Relaxed point defects in SnNbO4 (Cm)

Each is one defect in a periodic cell, named by the atoms that it adds and removes. Nearby atoms may have rearranged, and its site needn't be the most stable one. Unless it was free, the lattice is the bulk crystal's, which may come from another functional.

One interstitial Sn atom (Nb12O48Sn13, charge +4), loosely relaxed in r2SCAN:
73
Lattice="6.3296 -5.7474 6.2455 6.3296 5.7474 6.2455 -6.8898 -5.7474 6.2954" pbc="T T T"
O 1.135 -2.024 3.146
Sn -1.116 -2.054 3.219
Nb 1.619 -0.146 3.222
O 3.569 -0.023 3.789
O 1.606 -3.985 5.196
O 1.581 0.067 5.19
O -1.161 -2.021 5.282
O 3.349 -1.916 5.762
O 3.919 1.869 5.824
Nb 3.569 -0.027 5.986
O -3.493 -3.83 6.087
Nb 3.535 -3.783 6.051
Sn -0.234 -0.046 6.327
Sn -0.132 -3.825 6.365
Sn 6.337 -1.907 6.356
O 5.061 -3.32 7.502
O 5.065 -0.539 7.484
O 4.878 3.682 7.527
O -2.023 -5.326 7.647
O -2.27 -2.036 7.642
O 2.43 0.106 7.625
O -4.556 -5.76 7.697
O 2.44 -3.848 7.702
Sn -3.432 -3.875 8.185
O 0.79 -1.873 9.039
O -0.713 -7.647 9.105
Nb 1.418 -7.63 9.222
O 0.835 -5.666 9.222
O 7.316 -3.95 9.306
Nb 1.456 -3.769 9.345
O 7.538 -0.111 9.335
Nb 1.474 0.025 9.255
O 5.943 1.816 9.313
O 5.799 -5.864 9.39
Sn 5.223 -3.878 9.433
Sn 5.319 -0.082 9.42
Nb 8.109 1.785 9.395
Sn -1.317 -5.784 9.495
Nb 8.125 -2.046 9.534
Sn -1.351 -1.808 9.479
O -0.82 -3.795 9.666
O 3.221 -7.849 10.034
O 5.908 -1.954 9.966
O 3.348 0.029 9.99
O 3.306 -3.799 10.099
O 9.939 -1.516 10.109
O 9.93 1.799 10.084
O 1.16 -7.524 11.282
O 1.351 -3.57 11.344
O 1.416 -0.223 11.279
O -1.252 -9.221 11.494
O -1.29 -6.097 11.502
O 5.33 -4.07 11.525
O 8.089 -2.359 11.458
O -1.189 -1.855 11.536
O 5.2 0.302 11.51
Nb 3.029 -7.614 12.086
O 3.203 -5.752 12.083
Nb 3.257 -0.054 12.079
O 3.588 -1.901 12.203
Nb 3.172 -3.839 12.342
Sn 6.095 -2.107 12.316
Nb 9.959 -1.888 12.285
O 10.193 0.049 12.319
Sn -0.5 -3.748 12.488
Sn -0.413 0.028 12.477
O 1.166 -7.732 13.743
O 4.426 -3.96 13.82
O 8.607 -1.734 13.833
O 1.834 -3.821 13.887
O 7.22 -3.817 15.411
Sn 4.953 -3.772 15.711
O 5.638 -5.662 15.875

One interstitial Sn atom (Nb12O48Sn13, charge +3, atomic moments summing to 0.9 μB), loosely relaxed in r2SCAN:
73
Lattice="6.3296 -5.7474 6.2455 6.3296 5.7474 6.2455 -6.8898 -5.7474 6.2954" pbc="T T T"
O 1.163 -1.921 2.946
Nb 1.778 -0.012 3.066
Sn -1.065 -1.914 3.204
O 3.578 0.056 3.8
O 1.63 -3.843 5.122
O 1.571 -0.06 5.14
O -0.974 -1.916 5.246
O 3.836 -1.882 5.782
O 3.756 1.913 5.875
O -3.144 -3.833 6.032
Nb 3.499 -3.834 5.975
Nb 3.346 0.049 6.022
Sn -0.14 -3.837 6.299
Sn 5.926 -1.645 6.424
O 4.738 -3.847 7.53
O 4.772 -0.181 7.525
O 4.77 4.011 7.529
O -1.817 -5.828 7.557
O -4.404 -5.692 7.618
O 2.186 -3.822 7.578
O -1.818 -1.832 7.56
O 2.2 0.122 7.611
O 7.52 -3.835 9.211
O 7.492 -0.003 9.193
O 0.93 -5.764 9.263
O 0.924 -1.895 9.267
Nb 8.107 -1.909 9.312
Nb 8.071 1.913 9.302
Nb 1.455 -7.671 9.392
O 5.93 -5.743 9.398
O -0.682 -3.831 9.409
Nb 1.495 -3.829 9.358
O 5.929 -1.93 9.391
Nb 1.453 0.013 9.393
Sn 5.265 -0.011 9.446
O -0.709 -7.646 9.498
Sn -1.355 -5.736 9.474
Sn 5.252 -3.836 9.451
Sn -1.353 -1.925 9.477
O 5.881 1.912 9.482
O 3.322 -7.666 10.048
O 9.907 -1.978 10.044
O 3.321 -0.003 10.045
O 9.879 1.921 10.013
O 3.301 -3.832 10.059
O 1.37 -7.871 11.396
O 1.298 -3.831 11.396
O 7.902 -1.865 11.386
O 1.373 0.211 11.395
O -1.316 -9.571 11.482
O -1.23 -5.664 11.509
O 5.372 -3.833 11.481
O -1.236 -2.004 11.513
O 5.354 -0.013 11.488
O 10.168 -0.037 12.019
O 3.368 -5.734 12.056
O 3.359 -1.933 12.062
Nb 3.365 -0.054 12.248
Nb 3.364 -7.614 12.252
Nb 3.177 -3.834 12.299
Nb 9.68 -1.969 12.264
Sn 0.896 -9.581 12.602
Sn 6.077 -5.687 12.593
Sn -0.488 -3.835 12.564
Sn 6.08 -1.986 12.595
Sn 12.252 -0.275 12.68
O 4.491 -3.831 13.789
O 1.926 -7.722 13.865
O 1.935 -3.845 13.871
O 8.532 -2.036 13.857
O 7.164 -3.83 15.476
O 5.619 -5.76 15.749
Sn 4.949 -3.829 15.711

One interstitial Nb atom (Nb13O48Sn12, charge +1), loosely relaxed in r2SCAN:
73
Lattice="6.3296 -5.7474 6.2455 6.3296 5.7474 6.2455 -6.8898 -5.7474 6.2954" pbc="T T T"
O 1.122 -2.019 2.969
Sn -1.068 -2.011 3.223
Nb 1.668 -0.014 3.175
O 3.63 0.508 3.635
O 1.559 -3.928 5.125
O 1.679 0.146 5.133
O -1.12 -2.233 5.296
O 3.457 -1.857 5.615
O -3.419 -3.878 5.88
Nb 3.486 -3.743 6.004
O 3.879 1.942 6.004
Nb 3.557 0.042 6.06
Sn -0.234 -0.042 6.16
Sn 6.338 -5.717 6.335
Sn -0.208 -3.909 6.431
Sn 6.393 -1.893 6.379
O 4.786 -3.621 7.522
O -4.423 -6.013 7.609
O -2.002 -5.322 7.648
O 4.679 -0.322 7.595
O 2.153 0.142 7.591
O 4.82 3.992 7.566
O 2.314 -3.671 7.659
O -2.001 -2.546 7.727
Nb -3.671 -4.066 8.045
O 7.283 -3.873 8.946
O 0.818 -1.901 9.133
O 0.873 -5.694 9.211
O 7.446 -0.066 9.186
O -0.705 -7.626 9.317
Nb 1.459 -7.637 9.316
Nb 1.491 -3.802 9.347
Nb 1.416 0.011 9.3
O 5.871 1.841 9.258
Sn 5.194 -3.887 9.437
Nb 8.024 -2.016 9.445
Nb 8.064 1.844 9.355
Sn -1.307 -5.723 9.516
Sn -1.343 -1.898 9.499
Sn 5.248 -0.043 9.469
O 5.859 -5.831 9.747
O 5.854 -1.948 9.835
O -0.665 -3.818 9.892
O 3.285 -7.689 10.045
O 3.246 -0.059 10.004
O 9.908 1.855 10.032
O 3.298 -4.079 10.094
O 9.954 -1.814 10.12
O 1.306 -7.461 11.386
O 1.433 -3.559 11.394
O 8.013 -2.195 11.404
O 1.266 -0.186 11.362
O -1.264 -9.465 11.517
O -1.34 -5.955 11.534
O 5.41 -3.923 11.509
O 5.164 0.25 11.506
O -1.213 -1.752 11.552
O 3.627 -1.971 12.027
Nb 3.121 -0.118 12.146
Nb 3.144 -7.697 12.195
O 9.986 0.064 12.181
O 3.545 -5.807 12.253
Nb 9.892 -1.862 12.269
Nb 3.235 -3.887 12.36
Sn -0.448 -3.739 12.401
Sn 6.034 -2.013 12.39
O 4.549 -3.753 13.809
O 1.965 -7.782 13.911
O 1.936 -3.94 13.866
O 8.532 -1.904 13.859
O 5.58 -5.719 15.602
O 7.204 -3.804 15.595
Sn 4.955 -3.792 15.735

One interstitial Nb atom (Nb13O48Sn12, charge +3), loosely relaxed in r2SCAN:
73
Lattice="6.3296 -5.7474 6.2455 6.3296 5.7474 6.2455 -6.8898 -5.7474 6.2954" pbc="T T T"
O 1.189 -1.869 2.94
Nb 1.64 0.153 3.138
Sn -1.02 -1.939 3.208
O 3.664 0.325 3.647
O 1.559 -3.842 5.128
O 1.69 0.253 5.08
O -1.075 -2.1 5.267
O 3.597 -1.909 5.66
O 3.925 1.915 5.929
Nb 3.484 -3.832 6.02
Nb 3.572 -0.01 6.047
O -3.017 -3.835 6.12
Sn -6.783 -5.696 6.391
Sn -0.184 -3.833 6.367
O 4.753 -3.821 7.514
O -4.384 -5.341 7.627
O 2.27 -3.841 7.629
O 4.744 -0.181 7.573
O 2.19 -0.057 7.557
O 4.749 4.009 7.573
O -1.947 -5.529 7.677
O -1.947 -2.139 7.677
Nb -3.088 -3.837 8.337
O 7.081 -3.829 9.102
O 0.843 -5.753 9.212
O 0.842 -1.916 9.208
O 7.518 -0.049 9.179
O -0.643 -7.741 9.339
Nb 1.501 -7.687 9.294
Nb 1.4 -3.834 9.322
Nb 1.5 0.019 9.292
O 5.942 1.915 9.316
Nb 7.972 -2.064 9.381
Nb 8.087 1.917 9.365
O -0.931 -3.835 9.513
Sn 5.077 -3.829 9.465
Sn 5.308 0.023 9.453
Sn -1.257 -5.875 9.551
Sn -1.257 -1.795 9.551
O 5.806 -5.769 9.788
O 5.805 -1.893 9.797
O 9.992 -2.25 9.889
O 3.316 -7.781 10.026
O 3.314 0.111 10.024
O 9.911 1.916 10.026
O 3.192 -3.833 10.104
O 1.239 -3.835 11.338
O 8.021 -2.156 11.325
O 1.336 -7.588 11.377
O 1.334 -0.081 11.377
O -1.188 -9.575 11.518
O 5.252 -3.834 11.521
O 5.252 0.183 11.512
O -1.22 -5.919 11.559
O -1.214 -1.756 11.559
O 9.95 -0.009 11.905
Nb 3.203 -7.639 12.142
Nb 3.2 -0.03 12.141
O 3.389 -5.768 12.159
O 3.391 -1.9 12.16
Nb 9.901 -1.907 12.296
Sn 6.081 -5.705 12.357
Nb 3.157 -3.834 12.366
Sn 6.081 -1.956 12.353
Sn -0.45 -7.718 12.643
Sn -0.508 -3.833 12.552
O 1.836 -3.834 13.847
O 4.419 -3.835 13.825
O 8.523 -1.862 13.804
O 1.947 -8.081 13.871
O 7.316 -3.833 15.466
O 5.685 -5.673 15.592
Sn 4.943 -3.832 15.728

One interstitial Nb atom (Nb13O48Sn12, charge +5), loosely relaxed in r2SCAN:
73
Lattice="6.3296 -5.7474 6.2455 6.3296 5.7474 6.2455 -6.8898 -5.7474 6.2954" pbc="T T T"
O 1.257 -1.882 2.934
Nb 1.73 0.008 3.048
Sn -1.069 -1.954 3.204
O 3.556 -0.101 3.761
O 1.608 0.296 5.047
O 1.521 -3.848 5.155
O -1 -2.094 5.235
O 3.825 -1.965 5.84
O -3.062 -3.835 5.943
Nb 3.406 0.036 5.935
O 3.834 1.916 5.894
Nb 3.252 -3.83 6.129
Sn -0.233 -3.838 6.412
Sn 5.861 -5.913 6.527
Sn 5.867 -1.742 6.522
O 4.78 -3.85 7.506
O 4.77 -0.182 7.529
O 2.171 -0.072 7.528
O 4.768 4.018 7.53
O -1.831 -5.829 7.572
O -4.387 -5.361 7.574
O -1.833 -1.837 7.574
O 2.15 -3.814 7.657
O 7.334 -3.835 8.881
O 7.582 -0.041 9.179
Nb 1.502 -7.674 9.316
O 0.876 -5.756 9.332
O 0.871 -1.906 9.332
Nb 8.058 -1.929 9.294
Nb 1.5 0.009 9.313
O 5.978 1.914 9.259
Nb 8.169 1.913 9.32
O -0.644 -7.686 9.418
Sn 5.209 -3.835 9.448
Sn 5.26 0.033 9.45
Sn -1.347 -5.787 9.485
O 5.903 -5.777 9.542
Nb 1.409 -3.831 9.499
Sn -1.348 -1.877 9.487
O 5.898 -1.892 9.533
O -0.78 -3.832 9.664
O 3.302 -7.599 10.038
O 9.883 -1.828 10.006
O 3.3 -0.071 10.035
O 3.27 -3.839 10.068
O 9.956 1.919 10.102
O 7.933 -2.209 11.293
O 1.37 -8.047 11.421
O 1.319 -3.821 11.448
O 1.372 0.378 11.42
O -0.838 -9.582 11.51
O -1.327 -5.823 11.535
O 5.319 -3.835 11.484
O -1.328 -1.838 11.536
O 5.327 0.168 11.48
O 3.34 -5.75 12.092
O 3.345 -1.919 12.092
O 10.151 0.046 12.077
Nb 9.731 -1.949 12.181
Nb 3.363 -7.634 12.267
Nb 3.232 -3.836 12.307
Nb 3.362 -0.036 12.264
Sn 6.085 -5.67 12.521
Sn -0.567 -3.826 12.532
Sn 6.081 -2 12.525
Nb 0.951 -9.584 12.638
O 1.94 -8.054 13.818
O 4.514 -3.831 13.807
O 8.499 -1.846 13.776
O 1.931 -3.845 13.894
O 7.312 -3.832 15.331
O 5.683 -5.724 15.662
Sn 5.007 -3.832 15.75

One interstitial Nb atom (Nb13O48Sn12, charge -1), loosely relaxed in r2SCAN:
73
Lattice="6.3296 -5.7474 6.2455 6.3296 5.7474 6.2455 -6.8898 -5.7474 6.2954" pbc="T T T"
O 1.09 -1.998 2.948
Nb 1.7 0.033 3.049
Sn -1.087 -1.928 3.177
O 3.598 -0.249 3.798
O 1.504 -0.234 5.123
O 1.599 -3.818 5.194
O -1.023 -1.918 5.233
O 3.596 1.911 5.592
O -2.876 -3.833 5.833
O 3.947 -1.985 5.827
Nb 3.545 -0.068 5.965
Nb 3.476 -3.832 6.073
Sn -6.838 -5.737 6.301
Sn -0.36 -3.832 6.278
Sn 6.343 1.912 6.315
Sn -0.463 -0.171 6.416
O -1.783 -5.805 7.539
O 4.743 -3.828 7.543
O -1.782 -1.864 7.538
O 4.742 0.142 7.516
O 4.739 3.677 7.517
O -4.329 -5.671 7.591
O 2.214 -0.014 7.562
O 2.201 -3.833 7.652
O 7.279 -3.836 9.125
O 0.862 -5.731 9.205
O 0.862 -1.936 9.206
O 7.421 0.076 9.2
Nb 1.475 -7.662 9.289
Nb 8.029 -1.957 9.296
Nb 1.475 -0.005 9.288
O 5.837 -5.772 9.418
Nb 1.436 -3.833 9.385
Sn 5.15 -3.836 9.448
O 5.837 -1.9 9.422
Sn 5.242 0.003 9.423
O -0.695 -7.672 9.496
Sn -1.39 -5.763 9.479
O -0.756 -3.832 9.457
Sn -1.391 -1.901 9.479
Nb 8.038 1.913 9.463
O 5.832 1.911 9.626
O 3.283 -7.65 10.024
O 9.927 -1.675 10.048
O 3.283 -0.018 10.024
O 3.271 -3.836 10.135
O 9.924 1.908 10.056
Nb 7.903 -3.839 11.287
O 1.327 -7.581 11.379
O 1.267 -3.835 11.418
O 5.782 -3.837 11.396
O 7.833 -1.697 11.369
O 1.327 -0.087 11.378
O -1.086 -9.589 11.505
O -1.182 -5.731 11.507
O -1.185 -1.931 11.508
O 5.306 -0.004 11.48
O 3.587 -5.694 12.077
O 3.585 -1.974 12.077
O 10.237 0.066 12.088
Nb 9.875 -1.859 12.214
Nb 3.15 -7.663 12.269
Nb 3.153 -0.003 12.269
Nb 3.073 -3.834 12.437
Sn -0.518 -7.683 12.549
Sn 5.867 -1.752 12.662
O 2.002 -7.732 13.84
O 4.504 -3.834 13.805
O 8.541 -1.91 13.808
O 1.885 -3.832 13.903
O 7.253 -3.835 15.457
O 5.636 -5.743 15.739
Sn 4.978 -3.834 15.743

One interstitial Nb atom (Nb13O48Sn12, charge -3), loosely relaxed in r2SCAN:
73
Lattice="6.3296 -5.7474 6.2455 6.3296 5.7474 6.2455 -6.8898 -5.7474 6.2954" pbc="T T T"
O 1.143 -1.951 2.927
Nb 1.7 0.303 3.092
Sn -1.008 -1.891 3.166
O 3.658 -0.133 3.742
Nb 3.641 1.985 4.003
O 1.627 -0.167 5.114
O 1.549 -3.75 5.176
O -0.904 -1.879 5.218
O 3.875 -2.013 5.554
O -2.733 -3.834 5.821
Nb 3.52 -0.146 6.004
Nb 3.396 -3.825 6.085
O 3.267 1.857 6.056
Sn -0.191 -0.055 6.236
Sn -6.763 -5.762 6.332
Sn -0.351 -3.776 6.29
O 4.779 -0.132 7.543
O 4.766 3.744 7.513
O -1.771 -5.876 7.567
O -4.359 -5.692 7.577
O 4.594 -3.469 7.586
O -1.79 -1.813 7.553
O 2.248 -0.355 7.6
O 2.127 -3.896 7.651
O 7.074 -3.781 8.655
O 7.45 0.045 9.141
O 0.821 -1.965 9.244
Nb 1.572 -7.706 9.333
O 0.808 -5.739 9.302
Nb 1.596 -0.004 9.323
O -0.614 -7.807 9.447
Nb 1.405 -3.852 9.391
Sn 5.132 -3.825 9.439
Nb 8.061 -2.171 9.407
Sn -1.248 -1.757 9.438
Sn 5.349 -0.035 9.446
Nb 8.031 1.919 9.36
Sn -1.272 -5.908 9.466
O 5.857 -5.708 9.5
O -1.11 -3.832 9.514
O 5.848 1.916 9.47
O 5.856 -1.962 9.852
O 3.353 -7.584 10.039
O 10.034 -1.59 9.988
O 3.379 -0.031 10.044
O 3.201 -3.875 10.057
O 9.875 1.723 10.072
O 1.322 -7.822 11.375
O 1.247 -3.775 11.392
O 7.978 -1.549 11.398
O 1.349 -0.017 11.366
O -1.109 -9.644 11.534
O -1.2 -5.731 11.501
O 5.258 -3.992 11.479
O -1.143 -1.882 11.486
O 5.434 0.081 11.5
O 3.432 -1.922 12.027
O 3.205 -5.749 12.1
Nb 9.811 -1.839 12.216
O 10.162 0.106 12.285
Nb 3.137 -7.664 12.371
Nb 3.21 -3.839 12.356
Sn 6.085 -1.842 12.368
Nb 3.204 -0.004 12.353
Sn -0.483 -7.759 12.604
Sn -0.479 -3.822 12.607
O 1.954 -7.737 13.845
O 1.885 -3.767 13.863
O 4.429 -3.849 13.861
O 8.509 -1.731 13.852
O 7.577 -3.869 15.326
O 5.765 -5.629 15.679
Sn 4.877 -3.858 15.781

One interstitial Nb atom (Nb13O48Sn12, charge +2, atomic moments summing to 0.9 μB), loosely relaxed in r2SCAN:
73
Lattice="6.3296 -5.7474 6.2455 6.3296 5.7474 6.2455 -6.8898 -5.7474 6.2954" pbc="T T T"
O 1.123 -2.029 3.01
Sn -1.1 -2.025 3.226
Nb 1.665 -0.108 3.173
O 3.562 0.541 3.628
O 1.575 -3.936 5.134
O 1.661 -0.017 5.117
O -1.097 -2.187 5.296
O 3.507 -1.869 5.654
O -3.395 -3.874 5.865
Nb 3.498 -3.742 6.023
O 3.83 1.94 5.971
Nb 3.545 0.043 6.094
Sn -0.241 -0.064 6.215
Sn 6.334 -5.706 6.34
Sn -0.194 -3.902 6.406
Sn 6.371 -1.889 6.354
O 4.856 -3.684 7.538
O -4.406 -6.048 7.631
O -2.033 -5.32 7.635
O 4.678 -0.294 7.604
O 2.132 0.172 7.592
O 4.824 3.958 7.563
O 2.341 -3.671 7.669
O -2.052 -2.538 7.731
Nb -3.67 -4.023 8.002
O 7.534 -3.901 8.97
O 0.819 -1.892 9.129
O 0.85 -5.675 9.199
O 7.452 -0.077 9.217
O -0.735 -7.604 9.317
Nb 1.44 -7.617 9.318
Nb 1.416 0.024 9.319
O 5.88 1.832 9.282
Nb 1.486 -3.793 9.355
Nb 8.066 1.824 9.36
Sn -1.345 -5.702 9.511
Sn 5.188 -3.897 9.456
Nb 8.055 -1.974 9.457
Sn -1.347 -1.883 9.496
Sn 5.238 -0.053 9.486
O 5.883 -5.824 9.647
O 5.887 -1.979 9.773
O -0.683 -3.805 9.88
O 3.271 -7.683 10.042
O 3.249 -0.073 10
O 9.898 1.866 10.028
O 3.293 -4.081 10.108
O 9.938 -1.746 10.109
O 1.299 -7.443 11.378
O 1.417 -3.561 11.395
O 8 -2.166 11.41
O 1.273 -0.171 11.371
O -1.266 -9.489 11.514
O -1.372 -5.92 11.518
O 5.45 -3.948 11.496
O -1.229 -1.757 11.544
O 5.194 0.222 11.516
O 3.641 -1.984 12.002
Nb 3.132 -0.133 12.145
Nb 3.134 -7.679 12.185
O 3.557 -5.798 12.249
O 9.998 0.063 12.19
Nb 9.884 -1.857 12.291
Nb 3.222 -3.883 12.36
Sn -0.471 -3.733 12.392
Sn 6.039 -2.041 12.428
O 4.533 -3.748 13.803
O 1.926 -7.733 13.889
O 1.914 -3.947 13.87
O 8.529 -1.884 13.863
O 5.579 -5.712 15.585
O 7.185 -3.786 15.596
Sn 4.954 -3.783 15.733

One interstitial Nb atom (Nb13O48Sn12, charge +4, atomic moments summing to 0.9 μB), loosely relaxed in r2SCAN:
73
Lattice="6.3296 -5.7474 6.2455 6.3296 5.7474 6.2455 -6.8898 -5.7474 6.2954" pbc="T T T"
Sn 0.083 0.05 0.1
O 1.204 -1.873 2.93
Nb 1.644 0.049 3.139
Sn -1.062 -1.954 3.213
O 3.619 0.371 3.632
O 1.577 -3.841 5.115
O 1.683 0.091 5.08
O -1.081 -2.089 5.263
O 3.644 -1.918 5.661
O 3.857 1.915 5.937
Nb 3.509 -3.833 6.032
O -3.025 -3.834 6.128
Nb 3.56 -0.014 6.061
Sn -0.16 -3.833 6.349
Sn 6.418 -1.969 6.349
O 4.815 -3.825 7.524
O -4.396 -5.33 7.649
O 2.3 -3.839 7.623
O 4.741 -0.178 7.576
O 2.181 -0.05 7.571
O 4.746 4.005 7.576
O -1.946 -5.549 7.666
O -1.944 -2.119 7.667
Nb -3.033 -3.834 8.29
O 0.836 -5.741 9.214
O 7.232 -3.831 9.222
O 0.835 -1.928 9.213
O 7.533 -0.045 9.169
O -0.661 -7.731 9.338
Nb 1.477 -7.683 9.299
Nb 1.439 -3.834 9.328
Nb 1.475 0.016 9.298
O 5.952 1.914 9.314
Nb 7.975 -1.964 9.383
Nb 8.097 1.915 9.358
O -0.99 -3.835 9.469
Sn 5.146 -3.832 9.469
Sn 5.266 0.036 9.457
Sn -1.269 -5.87 9.556
Sn -1.269 -1.8 9.558
O 5.823 -5.784 9.739
O 5.824 -1.879 9.742
O 9.949 -2.293 9.877
O 3.293 -7.808 10.034
O 3.291 0.14 10.033
O 9.911 1.914 10.015
O 3.231 -3.833 10.092
O 1.248 -3.836 11.327
O 8.014 -1.996 11.325
O 1.326 -7.572 11.383
O 1.324 -0.095 11.383
O -1.187 -9.575 11.517
O 5.287 -3.832 11.516
O 5.245 0.171 11.508
O -1.245 -5.894 11.555
O -1.24 -1.782 11.556
O 9.994 -0.002 11.908
Nb 3.184 -7.63 12.136
O 3.399 -5.766 12.146
O 3.398 -1.901 12.146
Nb 3.181 -0.037 12.135
Nb 9.89 -1.905 12.309
Sn 6.078 -5.721 12.389
Nb 3.169 -3.833 12.357
Sn 6.078 -1.939 12.387
Sn -0.504 -3.834 12.544
O 1.83 -3.832 13.841
O 4.416 -3.834 13.819
O 8.513 -1.871 13.817
O 1.937 -8.085 13.893
O 7.278 -3.833 15.478
O 5.665 -5.683 15.591
Sn 4.948 -3.832 15.725

One interstitial O atom (Nb12O49Sn12, charge +2), loosely relaxed in r2SCAN:
73
Lattice="6.3296 -5.7474 6.2455 6.3296 5.7474 6.2455 -6.8898 -5.7474 6.2954" pbc="T T T"
O 1.178 -1.938 3.02
Sn -1.04 -1.908 3.125
Nb 1.771 -0.008 3.291
O 3.632 0.027 3.889
O 1.636 -3.857 5.152
O -1.059 -2.253 5.169
O 1.745 -0.395 5.286
Nb 3.432 -3.888 5.946
O -3.434 -3.84 5.944
O 4.152 -2.049 5.876
O 3.803 1.843 5.944
Nb 3.543 -0.063 6.16
Sn -0.171 -3.787 6.407
O -1.732 -2.238 7.448
O 5.058 4.24 7.418
O 5.052 -4.503 7.457
O 2.516 -3.754 7.584
O -4.709 -5.799 7.71
O -2.059 -5.635 7.656
O 6.618 -2.367 7.708
O 4.687 -0.189 7.682
O 2.17 0.031 7.694
O 0.883 -5.788 9.054
Nb 8.018 -1.849 9.09
Nb 1.5 -7.691 9.226
O 0.881 -1.979 9.193
O 5.901 1.923 9.151
Nb 8.118 1.927 9.218
Nb 1.502 -3.852 9.27
Sn 5.383 -3.769 9.313
O 7.482 0.034 9.267
Sn -1.423 -2.001 9.373
Nb 1.399 -0.042 9.392
Sn -1.35 -5.754 9.49
O 7.548 -3.864 9.538
Sn 5.16 0.089 9.574
O -0.752 -7.689 9.653
O -0.687 -3.876 9.732
O 5.946 -5.774 9.835
O 3.391 -3.763 9.926
O 9.872 -2.227 9.924
O 3.291 -7.686 9.979
O 5.774 -1.805 9.987
O 9.934 2 9.961
O 3.135 0.032 10.213
O 1.3 -7.578 11.329
O 1.459 -3.964 11.259
O 8.028 -1.733 11.31
O -1.094 -9.699 11.44
O 5.345 -3.801 11.441
O -1.302 -1.846 11.413
O 0.997 -0.145 11.53
O -1.121 -5.86 11.595
O 5.253 0.361 11.579
O 10.224 -0.014 11.802
O 3.591 -5.781 12.006
Sn -0.571 -7.781 12.087
Nb 3.339 -3.805 12.139
Nb 9.785 -1.979 12.076
O 3.391 -1.867 12.122
Nb 3.241 -7.685 12.223
Sn 6.049 -1.816 12.255
Sn 6.004 -5.767 12.354
Sn -0.388 -3.835 12.395
Sn 12.373 -0.078 12.424
Nb 2.971 0.032 12.465
O 4.505 -3.826 13.719
O 1.898 -3.86 13.79
O 8.714 -2.029 13.787
O 2.156 -7.238 13.857
O 7.163 -3.835 15.457
O 5.555 -5.814 15.583
Sn 4.963 -3.882 15.606

One interstitial O atom (Nb12O49Sn12, charge +4), loosely relaxed in r2SCAN:
73
Lattice="6.3296 -5.7474 6.2455 6.3296 5.7474 6.2455 -6.8898 -5.7474 6.2954" pbc="T T T"
Sn -1.031 -1.967 3.031
O 1.119 -1.908 3.003
Nb 1.86 0.251 2.958
O 2.931 1.924 3.09
O 3.568 -0.392 3.843
O 1.55 0.148 5.083
O -0.859 -1.969 5.206
O 1.312 -3.855 5.395
O 3.922 1.899 5.535
O -2.717 -3.795 5.668
Sn 5.976 1.907 5.942
Nb 3.449 -0.057 5.982
O 3.69 -1.926 6.053
Sn -0.601 -3.854 6.211
Sn -6.781 -5.706 6.349
Nb 3.2 -3.842 6.254
O 4.98 3.315 7.369
O -1.603 -5.3 7.508
O -1.476 -2.383 7.479
O 2.119 -0.031 7.518
O 4.863 0.412 7.453
O -4.204 -5.896 7.581
O 4.442 -3.797 7.681
O 1.86 -3.83 7.754
O 7.042 -3.858 8.785
Nb 1.525 -7.653 9.267
O 0.834 -5.757 9.323
Nb 8.135 -2.183 9.279
Nb 1.482 0.007 9.299
O 7.493 0.01 9.271
Sn -1.419 -5.784 9.448
Sn -1.389 -1.886 9.409
O 0.854 -1.917 9.393
Sn 5.315 -0.004 9.37
O -0.698 -7.698 9.457
Sn 5.073 -3.75 9.512
Nb 8.003 1.913 9.501
Nb 1.354 -3.842 9.583
O 5.873 1.903 9.644
O 5.715 -5.739 9.69
O 5.89 -1.909 9.651
O -0.786 -3.84 9.87
O 3.363 -7.524 9.981
O 9.95 -1.481 10.028
O 3.326 -0.168 9.975
O 3.152 -3.878 10.313
O 9.797 1.925 10.311
O 8.016 -2.147 11.302
O 1.39 -7.664 11.383
O 1.374 0.117 11.405
O -1.237 -5.839 11.529
O -1.213 -1.807 11.483
O 5.339 0.054 11.482
O -1.055 -9.609 11.601
O 5.469 -3.826 11.565
O 1.091 -3.89 11.703
Sn 5.919 -5.778 11.785
Nb 9.841 -1.863 12.123
Nb 3.159 -7.659 12.247
O 3.512 -1.947 12.183
Nb 3.207 -0.045 12.192
O 3.846 -5.774 12.267
O 10.061 0.026 12.312
Sn 6.176 -1.892 12.464
Sn -0.454 -7.697 12.558
Nb 3.096 -3.818 12.579
O 2.135 -7.516 13.832
O 8.649 -1.874 13.791
O 1.819 -3.835 14.023
O 4.37 -3.776 13.957
O 5.645 -5.703 15.524
O 7.349 -3.81 15.484
Sn 4.894 -3.833 15.873
